Relaxed structures: amorphous SiO2/HfO2 with an oxide layer of 50% Ba and 50% Ho

Each slab has the added oxide between SiO2 below and HfO2 above. Learned potentials melted, quenched and relaxed it. DFT then relaxed only its middle, for up to 12 steps.

A slab (Ba4Hf24Ho4O106Si24), relaxed in r2SCAN:
162
Lattice="10.5 0 0 0 10.5 0 0 0 30" pbc="T T F"
O 2.996 5.014 5.269
O 5.246 6.572 5.609
O 5.366 3.873 5.669
Si 4.455 5.193 5.971
O 0.257 4.085 6.233
O 7.318 8.254 6.204
Si 1.819 4.564 6.336
O 7.016 1.911 6.408
O 10.146 8.079 6.558
Si 5.887 7.631 6.694
O 3.101 0.407 6.79
Si 5.922 2.995 6.929
O 2.465 3.141 6.857
O 4.772 8.794 6.947
O 1.563 6.036 7
Si 8.675 8.676 7.042
O 8.685 10.321 7.09
Si 8.118 1.306 7.442
Si 0.922 7.451 7.439
O 2.119 8.527 7.376
Si 3.167 1.871 7.537
Si 3.418 9.474 7.523
O 9.255 2.443 7.553
O 4.248 5.209 7.629
O 4.739 2.2 7.686
Si 10.026 3.853 7.686
O 6.521 4.073 8.02
O 9.201 5.213 8.087
O 6.17 6.789 8.067
Si 5.619 5.339 8.54
O 8.483 7.932 8.467
O 0.644 3.569 8.84
O 7.323 1.287 8.857
O 0.328 7.123 8.932
O 2.486 1.594 8.993
Si 9.276 6.598 8.986
O 3.622 9.763 9.125
Si 2.918 0.395 10.076
Si 7.003 2.243 10.145
O 5.986 5.434 10.124
O 5.508 2.872 10.214
O 8.001 3.544 10.188
Si 1.33 3.667 10.307
O 8.522 6.191 10.375
O 2.93 3.447 10.656
Si 7.467 4.962 10.758
O 0.999 5.133 10.942
O 4.037 1.014 11.043
O 0.413 2.556 11.071
Si 4.25 2.622 11.234
O 1.813 10.378 11.173
O 7.214 1.385 11.477
O 7.317 4.966 12.337
Si 1.157 5.436 12.55
Ba 6.968 7.637 12.514
Si 0.136 2.599 12.649
Si 1.627 0.008 12.827
O 4.612 2.861 12.76
O 2.752 5.623 12.811
Si 7.789 1.311 12.992
O 8.222 10.217 12.972
O 9.121 2.271 13.102
O 0.279 6.565 13.195
O 0.392 9.5 13.196
O 1.122 1.499 13.293
O 0.579 4.027 13.251
O 5.213 6.241 13.673
O 2.922 10.366 13.786
Ho 6.227 4.109 14.013
Si 9.435 9.568 13.954
O 6.747 1.833 14.099
Si 3.747 5.742 14.095
O 8.779 8.118 14.285
Ho 3.988 1.627 14.809
O 4.045 4.242 14.755
Ho 9.834 6.131 15.1
O 9.45 0.048 15.192
O 7.753 5.273 15.3
O 2.941 6.383 15.355
O 2.57 2.52 15.996
O 0.7 4.691 16.049
Ba 10.476 2.153 16.14
Ba 2.319 8.91 16.163
Hf 2.597 4.483 16.345
O 4.627 0.322 16.534
Ba 7.529 9.527 16.509
O 10.145 7.387 16.8
O 5.64 4 16.877
Hf 6.767 5.573 17.012
O 5.816 7.281 16.965
O 0.768 10.446 17.392
O 3.199 4.844 18.231
O 8.648 1.422 18.4
O 8.24 5.79 18.426
Hf 4.792 0.398 18.545
O 3.591 8.99 18.538
O 6.077 1.923 18.604
O 3.501 2.026 18.647
Hf 9.966 7.058 18.726
O 6.21 9.275 18.67
O 9.018 8.99 18.781
Hf 10.194 0.264 18.934
Hf 4.948 3.622 18.887
Hf 5.122 7.594 18.897
O 0.544 2.363 18.982
O 5.69 5.604 18.983
O 0.311 5.132 19.061
O 1.241 7.616 19.557
Si 0.057 3.708 19.789
Hf 7.577 1.9 20.087
Ho 2.336 5.525 20.139
O 1.263 0.157 20.273
Hf 2.358 1.966 20.275
O 6.581 3.717 20.277
Hf 7.399 5.611 20.293
Hf 2.499 9.029 20.26
Hf 7.604 9.188 20.293
O 6.476 7.445 20.438
O 6.481 0.312 20.545
O 9.116 3.65 20.534
O 3.765 0.248 20.592
O 3.81 3.682 20.647
O 3.755 7.295 20.579
O 9.032 0.26 20.748
O 9.013 7.067 20.659
O 1.258 3.682 20.878
O 2.654 1.983 22.344
O 7.905 1.983 22.333
O 2.656 5.462 22.342
O 7.906 5.46 22.334
O 2.668 8.971 22.339
O 7.919 8.972 22.329
O 5.183 1.973 22.538
O 10.436 1.974 22.539
O 5.184 5.467 22.538
O 10.436 5.467 22.54
O 5.194 8.971 22.527
O 10.446 8.97 22.53
Hf 4.079 0.221 22.823
Hf 9.332 0.22 22.814
Hf 4.067 3.721 22.83
Hf 9.319 3.719 22.823
Hf 4.08 7.219 22.821
Hf 9.332 7.218 22.816
Hf 1.409 1.971 23.93
Hf 6.662 1.972 23.922
Hf 1.411 5.466 23.929
Hf 6.662 5.466 23.922
Hf 1.417 8.969 23.923
Hf 6.669 8.97 23.915
O 0.271 0.217 24.346
O 2.713 0.222 24.295
O 5.525 0.218 24.345
O 7.964 0.223 24.284
O 2.705 3.722 24.311
O 7.956 3.721 24.302
O 0.272 7.223 24.347
O 2.713 7.219 24.293
O 5.524 7.224 24.343
O 7.964 7.219 24.285
O 0.262 3.719 24.353
O 5.514 3.721 24.351

A slab (Ba4Hf24Ho4O106Si24), relaxed in r2SCAN:
162
Lattice="10.5 0 0 0 10.5 0 0 0 30" pbc="T T F"
O 10.183 8.895 5.446
O 0.717 1.18 5.669
O 9.416 6.224 5.717
O 10.373 3.712 5.795
O 7.665 4.291 6.067
Si 0.645 10.102 6.141
O 4.187 0.811 6.164
O 5.076 3.48 6.209
Si 9.2 7.764 6.212
O 2.51 2.918 6.346
O 7.568 8.087 6.266
O 2.205 9.547 6.297
Si 9.216 4.729 6.371
Si 0.905 2.618 6.472
O 4.89 8.663 6.619
Si 3.995 2.358 6.738
Si 6.223 4.49 6.814
O 5.842 6.102 6.776
Si 3.746 9.859 6.837
Si 6.169 7.696 7.075
O 10.27 10.38 7.474
O 9.73 7.758 7.747
O 9.373 4.705 8.001
O 0.59 2.769 8.092
O 6.368 3.982 8.342
O 4.166 2.169 8.358
Si 9.988 9.17 8.488
O 3.679 10.112 8.457
O 6.127 0.39 8.639
O 6.428 7.874 8.698
Si 10.389 3.931 9.014
Si 4.596 0.791 9.12
O 0.977 9.071 9.108
O 8.571 9.499 9.165
Si 7.421 0.031 9.604
O 8.164 1.443 9.732
Si 6.461 4.664 9.782
O 0.996 4.762 9.833
O 5.202 5.718 9.986
O 7.566 5.881 9.982
Si 6.316 6.95 10.029
O 9.486 3.392 10.25
Ba 1.459 0.422 10.615
O 4.462 1.042 10.66
Si 8.186 2.631 10.797
O 6.798 3.486 10.815
O 7.039 10.079 11.123
O 0.392 6.861 11.26
Si 0.958 5.351 11.366
O 6.112 7.756 11.416
O 2.512 5.304 11.893
O 8.627 8.056 12.091
Si 7.192 8.787 12.102
Si 4.293 1.341 12.265
O 8.282 2.09 12.309
O 3.586 2.811 12.282
O 0.39 9.371 12.33
O 0.116 4.428 12.422
Si 10.248 7.873 12.399
O 3.401 0.132 12.72
O 5.744 1.486 13.005
Si 3.254 4.27 12.955
Ba 2.983 7.987 13.112
O 0.51 1.919 13.4
Si 7.195 1.966 13.523
O 4.507 4.98 13.585
O 6.729 9.218 13.599
Si 0.505 3.499 13.726
O 0.202 7.209 13.783
O 2.078 3.923 14.063
Ho 0.064 10.496 14.314
O 7.947 0.864 14.535
O 7.138 3.221 14.492
O 1.922 9.726 14.87
Si 7.589 9.764 14.913
O 9.017 9.095 14.967
O 10.147 3.803 15.068
Ho 5.778 4.772 15.362
O 6.539 6.75 15.393
Ba 9.171 6.539 15.636
O 3.305 7.667 15.691
Ba 2.558 2.1 16.048
Si 2.504 8.992 16.175
Ho 8.78 2.629 16.281
O 6.782 9.74 16.288
O 0.082 0.905 16.412
Ho 5.312 8.018 16.504
O 4.077 4.192 16.602
O 7.539 4.412 16.729
O 3.751 9.937 16.741
O 1.383 8.86 17.342
O 5.228 6.481 18.142
O 8.732 1.134 18.191
O 9.028 9.062 18.248
Hf 0.186 10.319 18.175
O 1.881 3.55 18.253
O 9.339 3.608 18.315
O 2.162 0.801 18.445
Hf 3.798 4.84 18.434
O 9.228 6.192 18.431
O 5.602 1.102 18.459
O 2.032 6.114 18.455
O 5.616 9.013 18.492
O 5.697 4.018 18.719
Hf 7.538 4.807 18.714
Hf 7.319 10.159 18.686
Hf 3.995 10.338 18.736
Hf 0.408 4.84 18.901
O 0.453 8.683 19.84
Hf 2.05 2.248 19.909
Hf 9.119 2.214 19.93
Hf 5.539 7.476 19.906
Hf 9.159 7.674 19.856
O 3.608 8.71 19.856
Hf 5.606 2.446 19.977
O 3.73 3.407 19.977
Hf 2.046 7.464 19.957
O 0.224 0.87 20.145
O 7.388 8.676 20.126
O 7.508 3.41 20.197
O 0.364 3.442 20.343
O 7.222 6.179 20.258
O 7.38 0.873 20.388
O 3.852 0.967 20.438
O 0.333 6.169 20.448
O 3.874 6.18 20.393
O 5.58 2.048 22.043
O 2.081 2.051 22.043
O 9.086 2.053 22.044
O 2.079 7.3 22.041
O 5.583 7.297 22.039
O 9.091 7.303 22.042
O 2.077 4.773 22.239
O 5.579 4.77 22.236
O 9.081 4.773 22.236
O 2.082 10.023 22.242
O 5.58 10.02 22.236
O 9.083 10.023 22.241
Hf 0.332 0.638 22.529
Hf 3.83 0.637 22.527
Hf 7.33 0.635 22.528
Hf 0.329 5.89 22.525
Hf 3.828 5.885 22.521
Hf 7.329 5.885 22.523
Hf 2.076 3.3 23.628
Hf 5.577 3.299 23.628
Hf 9.08 3.302 23.628
Hf 2.081 8.549 23.628
Hf 5.58 8.547 23.626
Hf 9.083 8.551 23.63
O 0.33 2.008 24.001
O 3.829 2.003 24.001
O 7.326 2.004 23.999
O 3.829 4.445 24.049
O 0.33 7.256 24.002
O 3.832 7.252 23.994
O 7.331 7.254 23.995
O 7.328 4.446 24.05
O 0.326 4.451 24.054
O 0.333 9.699 24.058
O 3.832 9.693 24.053
O 7.329 9.695 24.053

A slab (Ba4Hf24Ho4O106Si24), relaxed in r2SCAN:
162
Lattice="10.5 0 0 0 10.5 0 0 0 29" pbc="T T F"
O 1.71 0.561 5.099
O 2.025 3.406 5.226
O 8.828 3.955 5.537
O 2.77 6.049 5.489
O 9.518 6.581 5.479
O 4.935 7.755 5.602
O 2.35 8.626 5.606
O 10.242 9.147 5.572
Si 1.447 2 5.819
O 10.325 1.927 5.942
Si 1.227 9.735 5.942
O 7.623 1.511 6.047
Si 3.375 7.465 6.057
Si 2.111 4.739 6.202
O 7.717 8.217 6.153
Si 8.882 2.516 6.314
Si 9.522 5.212 6.321
Si 9.323 7.994 6.261
Si 6.15 8.318 6.573
O 0.576 4.932 6.701
O 5.924 9.937 6.665
Si 6.875 0.625 7.213
O 2.175 1.933 7.277
O 3.033 4.495 7.498
O 1.116 10.161 7.532
O 8.635 5.38 7.689
O 3.365 7.484 7.682
O 9.944 7.774 7.767
O 8.842 2.826 7.912
O 5.944 7.46 7.953
O 8.086 10.448 8.058
O 5.98 1.523 8.206
Si 1.67 0.915 8.429
Si 8.258 4.146 8.664
Si 4.543 7.228 8.772
O 6.67 3.954 8.887
Si 3.411 4.386 9.052
O 2.96 0.377 9.236
Si 5.825 2.662 9.33
O 4.285 3.077 9.347
O 4.3 5.722 9.393
Si 10.011 7.961 9.415
O 0.772 1.757 9.471
Si 8.307 10.418 9.658
O 9.616 9.48 9.846
O 1.081 7.732 9.903
O 3.989 8.228 9.92
O 2.12 4.059 10.019
O 9.004 4.195 10.104
O 6.824 10.11 10.169
O 8.972 7.11 10.392
O 8.664 1.27 10.504
Si 1.448 2.689 10.628
Si 2.531 8.027 10.686
Si 3.176 0.32 10.835
O 6.27 2.355 10.844
O 6.497 8.079 11.183
O 4.682 0.195 11.295
O 2.522 1.729 11.438
O 2.299 9.527 11.364
Si 7.527 1.685 11.61
Si 7.798 7.167 11.633
O 0.347 3.125 11.71
Si 9.413 3.936 11.654
Si 6.062 9.732 11.662
O 2.804 6.921 11.789
O 6.933 5.807 11.979
O 8.296 2.909 12.43
O 7.018 0.428 12.508
O 9.503 5.189 12.598
Ho 5.026 6.952 12.684
Ba 0.377 7.692 12.964
O 8.37 7.842 12.99
O 5.281 9.02 12.971
Ho 7.623 4.939 13.964
Ba 2.882 4.154 14.093
Ba 3.876 0.023 14.39
O 3.607 6.586 14.351
O 5.606 3.729 14.542
O 1.238 9.902 14.507
O 6.192 6.522 14.65
O 0.605 4.36 15.148
O 9.042 6.115 15.205
Ba 10.342 1.804 15.306
O 0.961 7.029 15.403
O 2.528 2.011 15.615
Ho 7.68 7.844 15.571
Si 0.036 5.734 15.724
O 8.078 3.618 15.924
Hf 4.47 7.265 15.925
O 5.664 8.946 15.864
Hf 1.098 8.905 16.143
O 9.524 8.956 16.137
Hf 6.112 3.127 16.301
O 5.356 1.326 16.352
O 3.073 8.631 16.432
Hf 3.347 1.901 17.342
O 0.394 0.388 17.436
O 4.42 3.629 17.434
O 10.362 5.601 17.372
O 7.29 6.151 17.424
O 7.778 0.659 17.479
O 3.815 6.248 17.486
Hf 5.877 10.113 17.617
O 7.432 8.716 17.666
Hf 8.55 4.523 17.797
O 3.848 0.055 17.877
Hf 9.224 9.607 18.044
O 6.905 3.408 18.305
O 0.989 8.287 18.255
O 2.079 2.819 18.592
O 9.481 2.837 18.564
O 5.303 8.402 18.825
Hf 3.826 4.971 18.883
Ho 3.13 8.894 18.976
Hf 0.592 1.589 19.127
Hf 0.186 6.689 19.147
Hf 6.998 7.23 19.088
Hf 7.621 1.763 19.176
O 9.068 8.008 19.281
O 5.999 0.588 19.457
O 9.219 0.45 19.649
O 8.989 5.5 19.585
O 2.026 5.724 19.581
O 5.548 5.655 19.621
O 1.927 0.164 19.686
O 0.325 6.94 21.25
O 0.32 1.694 21.254
O 3.826 1.69 21.26
O 7.327 1.697 21.265
O 3.835 6.939 21.255
O 7.342 6.945 21.259
O 0.328 9.666 21.444
O 3.833 9.663 21.447
O 0.33 4.412 21.451
O 3.832 4.411 21.456
O 7.33 4.418 21.462
O 7.332 9.667 21.454
Hf 2.079 0.279 21.733
Hf 5.582 0.282 21.745
Hf 9.079 0.286 21.739
Hf 2.08 5.525 21.737
Hf 5.582 5.53 21.744
Hf 9.084 5.533 21.741
Hf 0.327 2.941 22.843
Hf 3.827 2.94 22.847
Hf 0.331 8.194 22.834
Hf 3.833 8.193 22.838
Hf 7.337 8.195 22.844
Hf 7.328 2.947 22.852
O 2.072 1.645 23.208
O 5.574 1.648 23.221
O 9.08 1.652 23.217
O 2.081 6.897 23.203
O 5.586 6.898 23.214
O 9.091 6.901 23.216
O 2.078 4.088 23.271
O 5.575 4.091 23.276
O 9.081 4.096 23.272
O 2.082 9.339 23.258
O 5.582 9.339 23.268
O 9.084 9.345 23.265

A slab (Ba4Hf24Ho4O106Si24), relaxed in r2SCAN:
162
Lattice="10.5 0 0 0 10.5 0 0 0 30" pbc="T T F"
O 8.546 9.016 5.372
O 9.991 1.163 5.569
O 8.214 6.169 5.602
O 1.482 3.083 5.998
O 9.409 3.753 6.015
Si 7.879 7.685 6.136
Si 9.007 10.452 6.124
O 6.736 4.058 6.198
O 7.59 0.715 6.341
O 2.165 5.665 6.281
O 6.249 7.796 6.291
Si 10.462 2.546 6.358
Si 8.198 4.75 6.445
O 4.088 3.887 6.618
O 3.49 7.952 6.585
Si 2.477 4.132 6.766
O 5.176 10.099 6.807
Si 4.969 8.501 7.029
Si 5.566 3.624 7.246
Si 2.273 7.023 7.179
O 0.841 7.789 7.228
Si 6.334 0.602 7.359
O 9.816 9.944 7.449
O 5.664 2.043 7.559
O 8.616 7.689 7.573
O 10.492 2.224 7.941
Si 10.016 8.405 7.95
O 8.33 4.993 8.062
O 2.137 4.033 8.351
O 5.89 4.426 8.645
O 4.992 8.235 8.618
O 6.987 0.029 8.724
O 2.608 6.528 8.704
Si 7.31 4.896 9.326
Si 0.056 2.185 9.516
Si 2.502 5.022 9.611
O 10.316 8.642 9.564
O 9.84 0.763 9.902
O 1.652 2.031 9.887
O 7.367 6.385 9.973
Si 6.253 0.427 10.145
O 5.642 1.924 10.184
Si 4.571 8.443 10.161
O 9.933 3.372 10.327
O 3.88 4.181 10.308
O 4.947 9.997 10.448
Si 10.461 9.939 10.547
O 7.449 3.919 10.571
O 3.093 8.166 10.75
O 1.528 5.121 10.859
Si 4.632 2.928 11.014
O 1.463 10.347 11.12
O 5.404 7.52 11.2
Si 1.992 1.428 11.327
O 7.236 0.108 11.388
Si 6.869 6.903 11.41
O 3.558 1.827 11.643
O 9.649 9.746 11.957
O 7.783 8.039 12.053
Ho 0.104 4.002 12.203
Si 7.144 4.068 12.156
O 5.641 3.323 12.303
Si 2.67 8.265 12.315
Si 8.09 9.604 12.395
O 1.119 2.082 12.524
O 6.748 5.668 12.467
O 1.062 7.815 12.493
O 8.444 3.694 12.97
O 3.069 9.622 13.041
O 3.06 7.01 13.417
Ba 5.234 0.401 13.462
Si 1.43 6.87 13.818
O 7.764 9.995 13.881
Ba 0.757 10.374 13.999
O 1.017 5.321 14.055
Ba 5.227 6.428 15.001
O 0.884 7.748 15.049
O 4.764 8.94 15.325
O 0.054 3.059 15.612
O 3.445 4.379 15.631
O 3.999 0.946 15.694
Hf 1.514 4.433 16.012
Si 3.927 9.914 16.275
O 9.913 10.266 16.359
Hf 9.482 1.698 16.578
O 7.579 1.949 16.689
O 2.357 9.594 16.807
Ho 4.225 2.785 16.874
O 6.857 6.815 16.987
Ho 0.423 8.385 17.001
Ba 7.104 9.62 17.174
O 2.046 2.916 17.346
O 1.397 6.012 17.324
O 4.626 9.873 17.739
O 5.527 3.767 18.331
O 9.546 1.765 18.539
O 9.261 7.779 18.474
Hf 7.548 6.567 18.726
O 3.803 1.38 18.819
Ho 7.419 2.746 18.85
O 8.602 4.727 18.835
O 3.724 7.815 18.877
Hf 2.924 9.82 18.896
O 3.115 4.541 19.062
Hf 2.318 6.373 19.135
O 1.267 8.446 19.163
Hf 2.251 2.634 19.318
O 6.664 0.758 19.368
O 6.711 8.328 19.489
O 1.435 0.68 19.647
O 6.051 6.009 20.062
Hf 4.846 4.436 20.245
O 0.713 6.128 20.272
Hf 10.073 7.987 20.306
Hf 5.136 1.215 20.412
Hf 10.107 1.213 20.377
O 0.684 3.141 20.367
Hf 9.789 4.619 20.434
Hf 5.072 7.831 20.388
O 6.104 2.95 20.703
O 4.012 9.795 20.699
O 9.361 9.848 20.761
O 3.553 2.787 20.922
O 8.786 2.795 20.888
O 3.619 6.286 20.904
O 8.786 6.447 20.886
O 4.841 1.077 22.522
O 10.094 1.079 22.531
O 4.84 4.581 22.524
O 10.09 4.582 22.531
O 4.842 8.08 22.522
O 10.093 8.078 22.53
O 2.314 1.084 22.722
O 7.566 1.086 22.722
O 2.312 4.584 22.719
O 7.565 4.585 22.722
O 2.315 8.083 22.721
O 7.566 8.085 22.724
Hf 3.428 2.835 23.007
Hf 8.68 2.835 23.014
Hf 3.429 6.334 23.007
Hf 8.681 6.335 23.016
Hf 3.43 9.834 23.007
Hf 8.681 9.835 23.015
Hf 0.845 1.083 24.114
Hf 6.093 1.083 24.107
Hf 0.845 4.583 24.113
Hf 6.093 4.584 24.108
Hf 0.845 8.083 24.113
Hf 6.093 8.084 24.109
O 1.991 2.835 24.535
O 4.798 2.832 24.477
O 7.239 2.834 24.535
O 10.05 2.835 24.487
O 1.993 6.333 24.534
O 4.8 6.335 24.479
O 7.24 6.333 24.536
O 10.051 6.335 24.489
O 1.992 9.835 24.534
O 4.8 9.832 24.48
O 7.24 9.836 24.535
O 10.052 9.831 24.488

A slab (Ba4Hf24Ho4O106Si24), relaxed in r2SCAN:
162
Lattice="10.5 0 0 0 10.5 0 0 0 30" pbc="T T F"
O 1.194 2.421 5.452
O 9.444 0.815 5.811
O 1.853 4.984 5.834
O 3.773 2.955 5.877
O 1.628 7.661 5.929
O 5.391 8.342 6.086
O 7.312 9.922 6.11
O 5.031 0.62 6.226
Si 2.246 3.444 6.169
O 3.962 6.274 6.156
O 1.341 10.381 6.23
Si 0.433 1.247 6.273
O 9.752 8.802 6.4
Si 2.404 6.354 6.524
O 6.418 5.698 6.657
Si 0.856 8.887 6.668
Si 5.823 9.786 6.699
Si 8.786 10.09 6.663
Si 4.861 2.137 6.784
O 6.269 3.005 6.796
Si 5.295 6.881 6.799
Si 6.443 4.4 7.649
O 0.125 1.775 7.777
O 2.088 3.343 7.768
O 10.079 6.235 7.951
O 2.34 6.485 8.153
O 4.353 1.982 8.335
O 1.108 8.76 8.265
O 5.719 9.681 8.328
O 8.699 10.322 8.278
O 5.27 7.155 8.401
O 5.158 4.375 8.644
O 7.704 4.504 8.68
Si 0.986 2.712 8.757
Si 1.553 7.498 9.167
Si 10.242 5.496 9.29
Si 5.941 8.342 9.257
O 0.121 3.906 9.404
Si 4.536 3.13 9.463
O 7.508 8.377 9.683
Si 8.309 9.822 9.746
O 1.333 1.769 9.995
O 0.731 6.519 10.213
O 3.294 0.131 10.335
O 3.26 3.677 10.301
Si 7.82 4.466 10.317
O 2.592 8.108 10.3
O 7.325 0.429 10.405
O 5.517 2.447 10.548
O 9.124 5.407 10.556
O 5.136 8.611 10.628
O 9.514 9.577 10.802
Si 3.631 9.151 10.927
O 7.993 2.954 10.986
Si 2.117 0.945 11.075
Si 6.829 1.768 11.184
O 6.662 5.2 11.177
Si 2.692 3.643 11.832
O 1.149 0.035 11.97
O 1.262 4.253 12.069
O 2.754 1.986 12.207
Si 10.372 9.556 12.19
Ho 10.449 5.966 12.487
O 3.63 9.378 12.519
O 6.599 1.349 12.709
O 0.294 8.103 12.661
O 3.781 4.348 12.812
Si 6.863 5.538 12.79
O 8.438 5.458 13.189
O 5.969 6.787 13.163
Ba 6.74 9.143 13.168
O 9.487 10.346 13.359
O 6.301 4.181 13.601
Ho 3.761 0.599 13.962
Ba 8.45 2.67 13.984
Ba 3.367 7.258 13.982
Si 4.754 4.069 14.087
O 0.85 5.581 14.547
O 4.526 2.567 14.659
O 4.689 9.508 14.946
O 8.548 8.472 14.96
Si 9.335 9.857 14.968
O 4.444 5.249 15.126
O 8.281 0.506 15.576
O 0.222 9.91 15.764
O 2.942 0.76 16.013
Hf 1.071 4.471 16.107
O 10.019 3.266 16.486
O 2.876 3.875 16.672
O 4.126 7.519 16.665
Hf 4.269 2.269 16.795
O 5.652 0.734 16.884
Ba 9.104 7.076 17.009
Hf 4.144 9.543 16.954
O 5.49 3.81 17.185
Hf 4.292 5.599 17.169
Ho 1.128 0.483 17.415
Hf 7.614 0.419 17.491
O 0.778 5.711 17.521
O 2.393 9.402 18.039
O 9.534 0.892 18.094
O 7.511 9.026 18.077
O 5.92 6.077 18.38
O 7.518 2.259 18.518
Hf 9.586 2.957 18.456
O 8.29 4.843 18.487
O 3.687 1.652 18.559
O 1.093 2.389 18.745
O 3.124 5.767 18.786
O 4.933 9.389 18.813
Hf 6.502 3.947 18.975
Hf 6.205 7.866 19.25
Hf 1.13 5.752 19.541
O 10.007 6.894 19.577
Hf 2.635 2.331 20.037
O 4.718 3.901 20.01
O 10.217 4.261 19.975
Ho 3.132 9.074 20.117
Hf 8.757 5.626 20.471
O 4.673 7.455 20.484
O 2.247 0.52 20.72
O 2.206 4.257 20.744
Hf 3.958 5.618 20.691
O 2.087 7.172 20.713
O 7.435 7.258 20.668
O 7.339 4.15 20.794
O 0.397 2.219 22.383
O 5.647 2.217 22.385
O 0.396 5.721 22.382
O 5.646 5.72 22.384
O 0.396 9.221 22.382
O 5.645 9.218 22.382
O 2.925 2.212 22.579
O 8.174 2.213 22.58
O 2.924 5.71 22.579
O 8.175 5.711 22.581
O 2.924 9.212 22.579
O 8.174 9.212 22.578
Hf 1.811 0.462 22.868
Hf 7.061 0.461 22.867
Hf 1.812 3.962 22.867
Hf 7.062 3.963 22.869
Hf 1.812 7.462 22.865
Hf 7.062 7.462 22.867
Hf 4.397 2.211 23.969
Hf 9.648 2.212 23.969
Hf 4.397 5.711 23.968
Hf 9.648 5.712 23.967
Hf 4.397 9.21 23.967
Hf 9.647 9.211 23.968
O 0.443 0.467 24.341
O 5.693 0.463 24.339
O 0.443 3.967 24.337
O 5.692 3.966 24.34
O 0.443 7.467 24.338
O 5.692 7.466 24.34
O 3.252 0.461 24.393
O 8.502 0.462 24.392
O 3.251 3.96 24.394
O 8.502 3.962 24.396
O 3.252 7.46 24.391
O 8.503 7.462 24.393

A slab (Ba4Hf24Ho4O106Si24), relaxed in r2SCAN:
162
Lattice="10.5 0 0 0 10.5 0 0 0 29" pbc="T T F"
O 4.05 3.231 5.108
O 6.595 4.036 5.18
O 1.349 4.02 5.36
O 7.47 6.649 5.371
O 6.12 1.372 5.517
O 5.039 7.69 5.526
O 3.249 5.728 5.59
Si 5.555 2.891 5.692
O 6.96 9.418 5.727
Si 2.902 4.169 5.84
O 9.084 4.483 5.779
Si 7.578 5.099 5.945
Si 6.583 7.89 6.007
O 8.576 0.774 6.199
Si 0.034 3.964 6.345
Si 3.808 7.034 6.355
Si 7.029 0.372 6.453
O 2.605 8.134 6.464
O 0.008 2.388 6.732
O 0.534 10.145 6.696
Si 9.966 0.881 7.009
O 5.448 2.96 7.299
O 2.979 3.756 7.431
Si 1.488 8.949 7.35
O 0.316 5.029 7.536
O 6.995 5.216 7.48
O 6.71 7.757 7.631
O 4.504 6.445 7.729
O 0.514 7.755 7.906
O 6.599 0.377 8.078
Si 6.077 6.374 8.198
Si 4.164 3.02 8.256
O 2.411 9.719 8.436
O 9.461 0.794 8.539
Si 0.559 6.25 8.547
O 3.743 1.508 8.664
Si 2.652 0.549 9.307
O 1.319 1.44 9.333
O 2.002 6.104 9.323
Si 6.63 0.888 9.596
O 9.736 6.043 9.556
O 6.189 2.458 9.686
O 4.136 3.814 9.701
O 6.135 6.144 9.752
Si 10.387 0.908 9.877
O 8.349 3.875 10.403
O 5.619 10.424 10.398
O 0.132 9.943 10.509
O 7.939 1.025 10.561
Si 5.224 3.211 10.733
Si 2.718 6.652 10.704
Si 8.861 5.384 10.787
O 2.264 8.217 10.805
O 3.083 0.291 10.86
O 10.07 2.066 10.968
O 4.263 6.585 11.125
Si 8.507 2.478 11.23
Si 5.917 6.083 11.428
O 7.652 6.198 11.521
Si 0.906 8.882 11.457
Si 4.564 0.35 11.569
O 10.419 7.614 11.619
O 5.708 4.407 11.704
O 4.747 2.03 11.763
O 1.934 5.848 11.909
O 9.932 5.104 12.014
Si 0.434 6.303 12.444
O 7.831 2.569 12.675
Ba 2.073 2.672 12.678
O 1.32 9.445 12.852
O 4.827 10.069 12.895
O 5.73 6.579 12.981
O 10.485 1.574 13.512
Ba 7.532 10.348 13.505
Ho 6.077 3.407 13.862
O 0.556 6.583 13.966
Ba 3.288 8.229 13.997
O 4.043 3.231 14.279
Hf 0.6 0.046 14.546
O 2.55 0.687 14.492
O 9.464 9.345 14.523
Si 6.221 6.686 14.618
O 6.971 5.233 14.943
O 6.988 8.107 14.901
Ba 9.463 3.193 15.184
O 6.462 1.754 15.278
Ho 9.867 7.479 15.517
Ho 3.929 1.656 15.711
O 1.256 8.659 15.701
O 5.18 6.823 15.919
O 10.372 5.319 16.139
O 0.171 1.106 16.241
O 5.215 10.38 16.912
Hf 6.398 8.62 16.951
O 5.255 3.148 17.178
O 2.707 2.793 17.266
O 7.927 3.217 17.313
Ho 6.498 4.998 17.265
O 7.656 6.98 17.301
O 7.733 10.188 17.309
Hf 6.575 1.563 17.405
O 2.472 6.731 17.449
O 2.651 10.405 17.441
Hf 1.526 8.63 17.623
O 0.253 3.338 17.72
Hf 0.955 5.276 17.732
O 10.392 7.306 17.771
Hf 1.129 1.47 17.92
O 0.203 9.893 18.364
O 5.087 8.298 18.504
O 4.944 5.141 18.733
Hf 3.9 3.226 18.813
Hf 4.01 10.275 18.883
O 5.095 1.464 18.965
Hf 9.14 3.339 18.975
Hf 3.793 6.7 18.955
Hf 8.807 6.742 18.977
Hf 8.918 10.399 18.997
O 10.152 5.19 19.231
O 7.683 1.567 19.317
O 10.148 1.584 19.318
O 7.663 5.048 19.315
O 2.493 4.942 19.371
O 2.642 8.553 19.423
O 2.6 1.495 19.486
O 8.007 8.579 19.473
O 3.696 3.287 21.079
O 8.945 3.288 21.073
O 3.694 6.785 21.072
O 8.943 6.787 21.067
O 3.699 10.291 21.078
O 8.947 10.291 21.071
O 1.166 3.288 21.272
O 6.415 3.285 21.271
O 1.162 6.788 21.261
O 6.413 6.787 21.261
O 1.169 10.29 21.272
O 6.416 10.286 21.268
Hf 7.529 8.536 21.548
Hf 2.283 1.54 21.563
Hf 7.531 1.537 21.556
Hf 2.28 5.039 21.556
Hf 7.529 5.037 21.55
Hf 2.28 8.537 21.554
Hf 4.943 3.286 22.664
Hf 10.191 3.288 22.661
Hf 4.943 6.785 22.656
Hf 10.191 6.787 22.653
Hf 4.944 10.284 22.663
Hf 10.193 10.287 22.659
O 3.645 1.54 23.042
O 8.894 1.54 23.033
O 3.644 5.04 23.034
O 8.892 5.043 23.029
O 3.646 8.536 23.028
O 8.895 8.538 23.024
O 0.836 1.538 23.086
O 6.088 1.534 23.082
O 0.835 5.04 23.08
O 6.088 5.038 23.078
O 0.837 8.534 23.078
O 6.089 8.533 23.078
